Relaxed structures: I-42d CuAlS2(101) on P-3m1 BaMg2Bi2(0001)

4 cells of CuAlS2(101) on 6 of BaMg2Bi2(0001), with [1-3-1] along [11-20]; the film is strained by +1.1% and −1.7% in the plane and +0.2% along its normal. The learned potential PET-MAD placed the film on the substrate, for up to three pairs of terminations. DFT then relaxed up to 6 Å on each side of the interface, with the rest of the substrate held and the rest of the film rigid, and the same atoms of each slab alone.

The interface (32 Al, 18 Ba, 36 Bi, 32 Cu, 36 Mg and 64 S atoms), relaxed in r2SCAN+rVV10:
218
Lattice="-9.721 0 0 2.4302 -12.6279 0 0 0 56" pbc="T T F"
Mg -4.864 -11.222 6.918
Mg -0.003 -11.222 6.918
Mg -7.294 -7.013 6.918
Mg -2.433 -7.013 6.918
Mg -4.864 -2.804 6.918
Mg -0.003 -2.804 6.918
Bi -7.291 -9.82 7.47
Bi -2.431 -9.82 7.47
Bi -4.861 -5.611 7.47
Bi -0.001 -5.611 7.47
Bi -7.291 -1.402 7.47
Bi -2.431 -1.402 7.47
Ba -7.288 -12.624 9.77
Ba -2.428 -12.624 9.77
Ba -4.858 -8.415 9.77
Ba 0.003 -8.415 9.77
Ba -7.288 -4.206 9.77
Ba -2.428 -4.206 9.77
Bi -4.86 -11.225 11.973
Bi 0 -11.225 11.973
Bi -7.291 -7.016 11.973
Bi -2.43 -7.016 11.973
Bi -4.861 -2.806 11.973
Bi 0 -2.806 11.973
Mg -7.291 -9.822 12.905
Mg -2.43 -9.822 12.905
Mg -4.861 -5.612 12.905
Mg 0 -5.612 12.905
Mg -7.291 -1.403 12.905
Mg -2.43 -1.403 12.905
Mg -4.86 -11.225 14.92
Mg 0 -11.225 14.92
Mg -7.291 -7.016 14.92
Mg -2.43 -7.016 14.92
Mg -4.861 -2.806 14.92
Mg 0 -2.806 14.92
Bi -7.291 -9.822 15.852
Bi -2.43 -9.822 15.852
Bi -4.861 -5.612 15.852
Bi 0 -5.612 15.852
Bi -7.291 -1.403 15.852
Bi -2.43 -1.403 15.852
Ba -4.86 -8.419 18.037
Ba 0 -8.419 18.037
Ba -7.291 -4.209 18.037
Ba -2.43 -4.209 18.037
Ba -4.861 0 18.037
Ba 0 0 18.037
Bi -4.86 -11.225 20.221
Bi 0 -11.225 20.221
Bi -7.291 -7.016 20.221
Bi -2.43 -7.016 20.221
Bi -4.861 -2.806 20.221
Bi 0 -2.806 20.221
Mg -7.291 -9.822 21.153
Mg -2.43 -9.822 21.153
Mg -4.861 -5.612 21.153
Mg 0 -5.612 21.153
Mg -7.291 -1.403 21.153
Mg -2.43 -1.403 21.153
Mg -4.86 -11.225 23.168
Mg 0 -11.225 23.168
Mg -7.291 -7.016 23.168
Mg -2.43 -7.016 23.168
Mg -4.861 -2.806 23.168
Mg 0 -2.806 23.168
Bi -7.291 -9.822 24.1
Bi -2.43 -9.822 24.1
Bi -4.861 -5.612 24.1
Bi 0 -5.612 24.1
Bi -7.291 -1.403 24.1
Bi -2.43 -1.403 24.1
Ba -7.343 -4.266 26.244
Ba -2.441 -4.144 26.215
Ba 2.388 -12.59 26.322
Ba -4.763 -8.439 26.328
Ba 0.072 -8.438 26.26
Ba -4.911 -0.035 26.302
Bi -2.213 -6.875 28.189
Bi -4.968 -2.958 28.288
Bi -0.149 -11.209 28.448
Bi -7.193 -7.09 28.576
Bi -0.299 -2.579 28.644
Bi -4.664 -11.183 29.064
Mg -4.626 -5.679 29.174
Mg 0.107 -5.51 29.246
Mg -7.324 -1.655 29.328
Mg -7.333 -9.949 29.389
Mg -2.305 -9.397 29.542
Mg -2.903 -1.359 29.585
Cu -5.847 -7.479 30.794
Cu -1.188 -3.552 30.946
Cu -0.28 -10.719 30.997
Cu -4.123 -12.597 31.217
S -3.713 -7.827 31.378
S -4.691 -1.288 31.44
S 0.787 -4.654 31.497
S 1.88 -10.881 31.598
Cu -4.03 -10.116 31.687
Cu -4.732 -3.293 32.413
Cu -0.468 -0.333 32.393
S -2.737 -4.325 32.502
S -8.136 -1.166 32.571
S -1.755 -10.608 32.658
S -7.068 -7.539 32.739
Cu 0.696 -6.508 32.659
Al -2.989 -6.586 33.071
Al -8.327 -3.374 33.173
Al -4.098 -0.177 33.245
Al -7.16 -9.717 33.327
S -5.052 -10.371 33.794
S -0.968 -7.236 33.847
S -6.273 -4.055 33.815
S -2.039 -0.912 33.834
Al -2.075 -3.119 34.343
Al -5.089 -12.548 34.388
Al -0.926 -9.414 34.4
Al -6.324 -6.238 34.42
S 1.145 -10.026 35.041
S -4.237 -6.824 34.956
S 0.019 -3.668 34.954
S -5.455 -0.553 35.009
Cu -4.341 -9.055 35.534
Cu -0.092 -5.903 35.511
Cu 1.15 -12.258 35.567
Cu -5.522 -2.78 35.561
S -2.243 -9.704 36.202
S -7.698 -6.534 36.183
S -3.398 -3.394 36.159
S -8.877 -0.229 36.168
Cu -2.296 -11.921 36.744
Cu -7.764 -8.765 36.744
Cu -3.511 -5.608 36.744
Cu -8.979 -2.451 36.744
S -0.205 -12.585 37.392
S -5.673 -9.428 37.392
S -1.421 -6.271 37.392
S -6.889 -3.114 37.392
Al -5.745 -11.62 37.933
Al -1.492 -8.463 37.933
Al -6.96 -5.306 37.933
Al -2.707 -2.149 37.933
S -3.683 -12.287 38.535
S 0.57 -9.13 38.535
S -4.898 -5.973 38.535
S -0.645 -2.817 38.535
Al 0.502 -11.316 39.124
Al -4.966 -8.159 39.124
Al -0.713 -5.002 39.124
Al -6.181 -1.845 39.124
S -7.132 -11.94 39.685
S -2.879 -8.783 39.685
S -8.347 -5.626 39.685
S -4.094 -2.469 39.685
Cu -2.967 -10.993 40.288
Cu 1.286 -7.836 40.288
Cu -4.183 -4.679 40.288
Cu 0.07 -1.522 40.288
S -0.856 -11.624 40.901
S -6.324 -8.467 40.901
S -2.071 -5.31 40.901
S -7.539 -2.153 40.901
Cu -6.405 -10.69 41.465
Cu -2.152 -7.533 41.465
Cu -7.62 -4.376 41.465
Cu -3.367 -1.219 41.465
S -4.315 -11.353 42.114
S -0.062 -8.196 42.114
S -5.53 -5.039 42.114
S -1.277 -1.882 42.114
Al -0.133 -10.389 42.654
Al -5.601 -7.231 42.654
Al -1.348 -4.074 42.654
Al -6.816 -0.918 42.654
S 1.929 -11.056 43.256
S -3.539 -7.899 43.256
S 0.714 -4.742 43.256
S -4.754 -1.585 43.256
Al -3.607 -10.085 43.845
Al 0.646 -6.928 43.845
Al -4.822 -3.771 43.845
Al -0.569 -0.614 43.845
S -1.526 -10.73 44.395
S -6.994 -7.573 44.395
S -2.741 -4.416 44.395
S -8.209 -1.259 44.395
Cu -7.018 -9.77 45.057
Cu -2.765 -6.613 45.057
Cu -8.233 -3.456 45.057
Cu -3.98 -0.299 45.057
S -4.917 -10.446 45.634
S -0.664 -7.289 45.634
S -6.132 -4.132 45.634
S -1.879 -0.975 45.634
Cu -0.911 -9.538 46.243
Cu -6.379 -6.381 46.243
Cu -2.126 -3.224 46.243
Cu -7.594 -0.067 46.243
S 1.233 -10.192 46.752
S -4.235 -7.035 46.752
S 0.018 -3.878 46.752
S -5.45 -0.721 46.752
Al 1.268 -12.397 47.445
Al -4.2 -9.24 47.445
Al 0.053 -6.083 47.445
Al -5.415 -2.926 47.445
Al -1.808 -11.944 47.953
Al -7.276 -8.787 47.953
Al -3.023 -5.63 47.953
Al -8.491 -2.473 47.953
S -2.154 -9.79 48.137
S -7.622 -6.634 48.137
S -3.37 -3.477 48.137
S -8.838 -0.32 48.137
S -5.619 -9.529 49.103
S -1.366 -6.372 49.103
S -6.834 -3.215 49.103
S -2.581 -0.058 49.103

The strained slab of I-42d CuAlS2(101) alone (32 Al, 32 Cu and 64 S atoms), relaxed in r2SCAN+rVV10:
128
Lattice="-9.721 0 0 2.4302 -12.6279 0 0 0 32" pbc="T T F"
S -7.526 -10.787 7.036
S -3.273 -7.63 7.036
S -8.741 -4.473 7.036
S -4.488 -1.316 7.036
Cu 0.162 -10.666 7.583
Cu -5.306 -7.509 7.583
Cu -1.053 -4.352 7.583
Cu -6.521 -1.195 7.583
Cu 1.789 -12.608 8.258
Cu -3.679 -9.451 8.258
Cu 0.574 -6.294 8.258
Cu -4.894 -3.137 8.258
S -1.724 -10.643 8.573
S -7.192 -7.486 8.573
S -2.939 -4.329 8.573
S -8.407 -1.172 8.573
Al -7.181 -9.752 8.973
Al -2.928 -6.595 8.972
Al -8.396 -3.438 8.973
Al -4.143 -0.281 8.972
S -5.109 -10.365 9.692
S -0.856 -7.208 9.692
S -6.324 -4.051 9.692
S -2.071 -0.894 9.692
Al -5.103 -12.561 10.275
Al -0.85 -9.404 10.275
Al -6.318 -6.247 10.275
Al -2.065 -3.09 10.275
S 1.234 -10.018 10.828
S -4.234 -6.861 10.828
S 0.019 -3.704 10.828
S -5.449 -0.547 10.828
Cu 1.145 -12.233 11.415
Cu -4.323 -9.076 11.415
Cu -0.07 -5.919 11.415
Cu -5.538 -2.762 11.415
S -2.207 -9.703 12.048
S -7.675 -6.546 12.048
S -3.422 -3.389 12.048
S -8.89 -0.232 12.048
Cu -2.288 -11.929 12.605
Cu -7.756 -8.772 12.605
Cu -3.503 -5.615 12.605
Cu -8.971 -2.458 12.605
S -0.197 -12.592 13.253
S -5.665 -9.435 13.253
S -1.413 -6.278 13.253
S -6.881 -3.121 13.253
Al -5.737 -11.628 13.794
Al -1.484 -8.471 13.794
Al -6.952 -5.314 13.794
Al -2.699 -2.157 13.794
S -3.675 -12.295 14.396
S 0.578 -9.138 14.396
S -4.89 -5.981 14.396
S -0.637 -2.824 14.396
Al 0.51 -11.324 14.985
Al -4.958 -8.167 14.985
Al -0.705 -5.01 14.985
Al -6.173 -1.853 14.985
S -7.124 -11.948 15.546
S -2.871 -8.791 15.546
S -8.339 -5.633 15.546
S -4.086 -2.477 15.546
Cu -2.959 -11.001 16.149
Cu 1.294 -7.844 16.149
Cu -4.175 -4.687 16.149
Cu 0.078 -1.53 16.149
S -0.848 -11.632 16.762
S -6.316 -8.475 16.762
S -2.063 -5.318 16.762
S -7.531 -2.161 16.762
Cu -6.397 -10.698 17.326
Cu -2.144 -7.541 17.326
Cu -7.612 -4.384 17.326
Cu -3.359 -1.227 17.326
S -4.307 -11.361 17.974
S -0.054 -8.204 17.974
S -5.522 -5.047 17.974
S -1.269 -1.89 17.974
Al -0.125 -10.396 18.515
Al -5.593 -7.239 18.515
Al -1.34 -4.082 18.515
Al -6.808 -0.925 18.515
S 1.937 -11.064 19.117
S -3.531 -7.907 19.117
S 0.722 -4.75 19.117
S -4.746 -1.593 19.117
Al -3.599 -10.092 19.706
Al 0.654 -6.935 19.706
Al -4.814 -3.778 19.706
Al -0.561 -0.621 19.706
S -1.517 -10.738 20.256
S -6.986 -7.58 20.256
S -2.733 -4.423 20.256
S -8.201 -1.267 20.256
Cu -7.01 -9.778 20.919
Cu -2.757 -6.621 20.919
Cu -8.225 -3.464 20.919
Cu -3.973 -0.307 20.919
S -4.909 -10.453 21.495
S -0.656 -7.296 21.495
S -6.124 -4.139 21.495
S -1.871 -0.982 21.495
Cu -0.903 -9.546 22.104
Cu -6.371 -6.389 22.104
Cu -2.118 -3.232 22.104
Cu -7.586 -0.075 22.104
S 1.241 -10.2 22.613
S -4.227 -7.043 22.613
S 0.026 -3.886 22.613
S -5.442 -0.729 22.613
Al 1.276 -12.404 23.306
Al -4.192 -9.247 23.306
Al 0.061 -6.09 23.306
Al -5.407 -2.933 23.306
Al -1.8 -11.952 23.814
Al -7.268 -8.795 23.814
Al -3.015 -5.638 23.814
Al -8.483 -2.481 23.814
S -2.146 -9.798 23.998
S -7.614 -6.641 23.998
S -3.362 -3.484 23.998
S -8.83 -0.327 23.998
S -5.611 -9.536 24.964
S -1.358 -6.379 24.964
S -6.826 -3.222 24.964
S -2.573 -0.065 24.964

The interface (32 Al, 18 Ba, 36 Bi, 32 Cu, 36 Mg and 64 S atoms), relaxed in r2SCAN+rVV10:
218
Lattice="-9.721 0 0 2.4302 -12.6279 0 0 0 56" pbc="T T F"
Mg -4.864 -11.222 6.959
Mg -0.003 -11.222 6.959
Mg -7.294 -7.013 6.959
Mg -2.433 -7.013 6.959
Mg -4.864 -2.804 6.959
Mg -0.003 -2.804 6.959
Bi -7.291 -9.82 7.512
Bi -2.431 -9.82 7.512
Bi -4.861 -5.611 7.512
Bi -0.001 -5.611 7.512
Bi -7.291 -1.402 7.512
Bi -2.431 -1.402 7.512
Ba -7.288 -12.624 9.812
Ba -2.428 -12.624 9.812
Ba -4.858 -8.415 9.812
Ba 0.003 -8.415 9.812
Ba -7.288 -4.206 9.812
Ba -2.428 -4.206 9.812
Bi -4.86 -11.225 12.015
Bi 0 -11.225 12.015
Bi -7.291 -7.016 12.015
Bi -2.43 -7.016 12.015
Bi -4.861 -2.806 12.015
Bi 0 -2.806 12.015
Mg -7.291 -9.822 12.947
Mg -2.43 -9.822 12.947
Mg -4.861 -5.612 12.947
Mg 0 -5.612 12.947
Mg -7.291 -1.403 12.947
Mg -2.43 -1.403 12.947
Mg -4.86 -11.225 14.962
Mg 0 -11.225 14.962
Mg -7.291 -7.016 14.962
Mg -2.43 -7.016 14.962
Mg -4.861 -2.806 14.962
Mg 0 -2.806 14.962
Bi -7.291 -9.822 15.893
Bi -2.43 -9.822 15.893
Bi -4.861 -5.612 15.893
Bi 0 -5.612 15.893
Bi -7.291 -1.403 15.893
Bi -2.43 -1.403 15.893
Ba -4.86 -8.419 18.078
Ba 0 -8.419 18.078
Ba -7.291 -4.209 18.078
Ba -2.43 -4.209 18.078
Ba -4.861 0 18.078
Ba 0 0 18.078
Bi -4.86 -11.225 20.263
Bi 0 -11.225 20.263
Bi -7.291 -7.016 20.263
Bi -2.43 -7.016 20.263
Bi -4.861 -2.806 20.263
Bi 0 -2.806 20.263
Mg -7.291 -9.822 21.195
Mg -2.43 -9.822 21.195
Mg -4.861 -5.612 21.195
Mg 0 -5.612 21.195
Mg -7.291 -1.403 21.195
Mg -2.43 -1.403 21.195
Mg -4.86 -11.225 23.21
Mg 0 -11.225 23.21
Mg -7.291 -7.016 23.21
Mg -2.43 -7.016 23.21
Mg -4.861 -2.806 23.21
Mg 0 -2.806 23.21
Bi -7.291 -9.822 24.142
Bi -2.43 -9.822 24.142
Bi -4.861 -5.612 24.142
Bi 0 -5.612 24.142
Bi -7.291 -1.403 24.142
Bi -2.43 -1.403 24.142
Ba -4.797 -8.464 26.224
Ba -4.863 -0.015 26.225
Ba 2.384 -12.595 26.269
Ba -7.343 -4.12 26.26
Ba 0.088 -8.401 26.377
Ba -2.722 -4.351 26.709
Bi -4.855 -11.294 28.18
Bi -6.986 -6.783 28.212
Bi -2.495 -7.469 28.721
Bi -0.086 -3.667 28.763
Bi -5.006 -2.218 28.987
Bi 0.588 -11.233 29.081
Mg -2.283 -10.295 29.225
Mg -7.739 -1.336 29.221
Mg -6.64 -9.408 29.37
Mg 0.191 -6.876 29.745
Mg -5.792 -4.797 30.024
Mg -1.681 -1.426 29.965
S -3.515 -4.914 31.073
S -8.016 -8.236 31.283
S -9.095 -1.497 31.299
S -2.728 -11.264 31.385
Al -3.362 -7.121 31.401
Al 0.514 -3.758 31.48
Al -4.925 -0.887 31.477
Al 1.442 -10.477 31.677
S -7.182 -4.683 32.127
S -6.081 -10.846 32.164
S -2.845 -1.514 32.222
S -1.496 -7.885 32.35
Al -7.096 -6.879 32.832
Al -2.91 -3.703 32.84
Al -1.766 -10.03 32.968
Al -8.284 -0.284 32.982
S -4.949 -7.46 33.145
S -0.776 -4.292 33.302
S -6.248 -1.199 33.344
S 0.277 -10.734 33.557
Cu -5.221 -9.612 33.907
Cu -6.387 -3.414 33.916
Cu -0.831 -6.489 34.028
Cu -2.096 -0.334 34.032
S 1.283 -7.148 34.621
S -4.263 -4.029 34.604
S -3.15 -10.309 34.702
S 0.045 -0.828 34.668
Cu -3.14 -12.565 35.144
Cu -4.374 -6.312 35.08
Cu -0.093 -3.09 35.147
Cu 1.125 -9.367 35.18
S -6.498 -10.024 35.806
S -2.247 -6.874 35.804
S -7.702 -3.732 35.793
S -3.481 -0.602 35.831
Al -6.564 -12.204 36.397
Al -2.321 -9.064 36.381
Al -7.776 -5.909 36.378
Al -3.542 -2.791 36.361
S -0.256 -9.758 36.966
S -5.724 -6.601 36.966
S -1.471 -3.444 36.966
S -6.939 -0.287 36.966
Al -0.324 -11.944 37.555
Al -5.792 -8.787 37.555
Al -1.539 -5.63 37.555
Al -7.007 -2.473 37.555
S 1.763 -12.568 38.116
S -3.705 -9.411 38.116
S 0.548 -6.254 38.116
S -4.92 -3.097 38.116
Cu -3.794 -11.621 38.72
Cu 0.459 -8.464 38.72
Cu -5.009 -5.307 38.72
Cu -0.756 -2.15 38.72
S -1.682 -12.252 39.332
S -7.15 -9.095 39.332
S -2.897 -5.938 39.332
S -8.365 -2.781 39.332
Cu -7.231 -11.318 39.897
Cu -2.978 -8.161 39.897
Cu -8.446 -5.004 39.897
Cu -4.194 -1.847 39.897
S -5.141 -11.981 40.545
S -0.888 -8.824 40.545
S -6.356 -5.667 40.545
S -2.103 -2.51 40.545
Al -0.959 -11.016 41.086
Al -6.427 -7.859 41.086
Al -2.174 -4.702 41.086
Al -7.642 -1.545 41.086
S 1.103 -11.684 41.688
S -4.365 -8.527 41.688
S -0.112 -5.37 41.688
S -5.58 -2.213 41.688
Al -4.433 -10.712 42.276
Al -0.18 -7.555 42.276
Al -5.648 -4.398 42.276
Al -1.395 -1.241 42.276
S -2.347 -11.336 42.838
S -7.815 -8.179 42.838
S -3.562 -5.022 42.838
S -9.03 -1.865 42.838
Cu 1.818 -10.39 43.441
Cu -3.65 -7.233 43.441
Cu 0.603 -4.076 43.441
Cu -4.865 -0.919 43.441
S -5.791 -11.021 44.054
S -1.539 -7.864 44.054
S -7.007 -4.707 44.054
S -2.754 -1.55 44.054
Cu -1.63 -10.083 44.63
Cu -7.098 -6.926 44.63
Cu -2.845 -3.769 44.63
Cu -8.313 -0.612 44.63
S 0.475 -10.738 45.256
S -4.993 -7.581 45.256
S -0.74 -4.424 45.256
S -6.209 -1.267 45.256
Al -5.078 -9.768 45.797
Al -0.825 -6.611 45.797
Al -6.293 -3.454 45.797
Al -2.04 -0.297 45.797
S -3.035 -10.508 46.392
S 1.218 -7.351 46.392
S -4.25 -4.194 46.392
S 0.003 -1.037 46.392
Al 1.108 -9.533 47.108
Al -4.36 -6.376 47.108
Al -0.107 -3.219 47.108
Al -5.575 -0.062 47.108
S -6.477 -10.26 47.512
S -2.224 -7.103 47.512
S -7.692 -3.946 47.512
S -3.439 -0.79 47.512
Cu -6.014 -12.513 47.806
Cu -1.761 -9.355 47.806
Cu -7.229 -6.199 47.806
Cu -2.976 -3.042 47.806
Cu -0.451 -11.581 48.448
Cu -5.919 -8.424 48.448
Cu -1.666 -5.266 48.448
Cu -7.134 -2.11 48.448
S 0.049 -9.614 49.057
S -5.419 -6.457 49.057
S -1.166 -3.3 49.057
S -6.634 -0.144 49.057

The strained slab of I-42d CuAlS2(101) alone (32 Al, 32 Cu and 64 S atoms), relaxed in r2SCAN+rVV10:
128
Lattice="-9.721 0 0 2.4302 -12.6279 0 0 0 32" pbc="T T F"
S -2.419 -11.263 7.012
S -7.888 -8.105 7.011
S -3.634 -4.949 7.013
S -9.103 -1.791 7.011
S -5.819 -10.996 7.985
S -1.565 -7.839 7.985
S -7.035 -4.683 7.985
S -2.781 -1.525 7.985
Al -7.709 -9.914 8.167
Al -3.456 -6.758 8.168
Al -8.924 -3.599 8.168
Al -4.671 -0.443 8.168
Al -1.742 -9.965 8.656
Al -7.21 -6.808 8.655
Al -2.957 -3.65 8.656
Al -8.425 -0.494 8.655
S 0.321 -10.698 9.358
S -5.148 -7.541 9.358
S -0.894 -4.384 9.358
S -6.362 -1.227 9.358
Cu -5.223 -9.797 9.83
Cu -0.97 -6.64 9.83
Cu -6.438 -3.483 9.83
Cu -2.185 -0.326 9.83
S -3.05 -10.296 10.499
S 1.203 -7.139 10.499
S -4.265 -3.982 10.499
S -0.012 -0.825 10.499
Cu -3.122 -12.533 11.028
Cu 1.131 -9.376 11.028
Cu -4.337 -6.219 11.028
Cu -0.084 -3.062 11.028
S -6.506 -10.059 11.728
S -2.253 -6.902 11.728
S -7.721 -3.745 11.728
S -3.468 -0.588 11.728
Al -6.572 -12.254 12.265
Al -2.32 -9.097 12.265
Al -7.788 -5.94 12.265
Al -3.535 -2.783 12.265
S -0.252 -9.758 12.868
S -5.72 -6.601 12.868
S -1.467 -3.444 12.868
S -6.935 -0.287 12.868
Al -0.32 -11.943 13.457
Al -5.788 -8.786 13.457
Al -1.535 -5.629 13.457
Al -7.003 -2.472 13.457
S 1.767 -12.567 14.018
S -3.701 -9.41 14.018
S 0.552 -6.253 14.018
S -4.917 -3.096 14.018
Cu -3.79 -11.621 14.622
Cu 0.463 -8.464 14.622
Cu -5.005 -5.307 14.622
Cu -0.752 -2.15 14.622
S -1.678 -12.252 15.234
S -7.146 -9.095 15.234
S -2.893 -5.938 15.234
S -8.361 -2.781 15.234
Cu -7.227 -11.317 15.799
Cu -2.974 -8.16 15.799
Cu -8.442 -5.003 15.799
Cu -4.189 -1.847 15.799
S -5.137 -11.98 16.447
S -0.884 -8.823 16.447
S -6.352 -5.667 16.447
S -2.099 -2.51 16.447
Al -0.955 -11.016 16.987
Al -6.423 -7.859 16.987
Al -2.17 -4.702 16.987
Al -7.638 -1.545 16.987
S 1.107 -11.683 17.59
S -4.361 -8.526 17.59
S -0.108 -5.369 17.59
S -5.576 -2.212 17.59
Al -4.429 -10.712 18.178
Al -0.176 -7.555 18.178
Al -5.644 -4.398 18.178
Al -1.391 -1.241 18.178
S -2.343 -11.336 18.739
S -7.811 -8.179 18.739
S -3.558 -5.022 18.739
S -9.026 -1.865 18.739
Cu 1.822 -10.389 19.343
Cu -3.646 -7.232 19.343
Cu 0.607 -4.075 19.343
Cu -4.861 -0.918 19.343
S -5.787 -11.02 19.955
S -1.535 -7.863 19.955
S -7.003 -4.706 19.955
S -2.75 -1.549 19.955
Cu -1.626 -10.083 20.531
Cu -7.094 -6.926 20.531
Cu -2.841 -3.769 20.531
Cu -8.309 -0.612 20.531
S 0.479 -10.738 21.157
S -4.989 -7.581 21.157
S -0.737 -4.424 21.157
S -6.205 -1.267 21.157
Al -5.074 -9.767 21.699
Al -0.821 -6.61 21.699
Al -6.289 -3.453 21.699
Al -2.036 -0.296 21.699
S -3.031 -10.508 22.294
S 1.222 -7.351 22.294
S -4.246 -4.194 22.294
S 0.007 -1.037 22.294
Al 1.112 -9.532 23.01
Al -4.356 -6.375 23.01
Al -0.103 -3.218 23.01
Al -5.571 -0.061 23.01
S -6.473 -10.26 23.414
S -2.22 -7.103 23.414
S -7.688 -3.946 23.414
S -3.435 -0.789 23.414
Cu -6.01 -12.512 23.708
Cu -1.757 -9.355 23.708
Cu -7.225 -6.198 23.708
Cu -2.972 -3.041 23.708
Cu -0.447 -11.58 24.349
Cu -5.915 -8.423 24.349
Cu -1.662 -5.266 24.349
Cu -7.13 -2.109 24.349
S 0.053 -9.614 24.959
S -5.415 -6.457 24.959
S -1.162 -3.3 24.959
S -6.63 -0.143 24.959
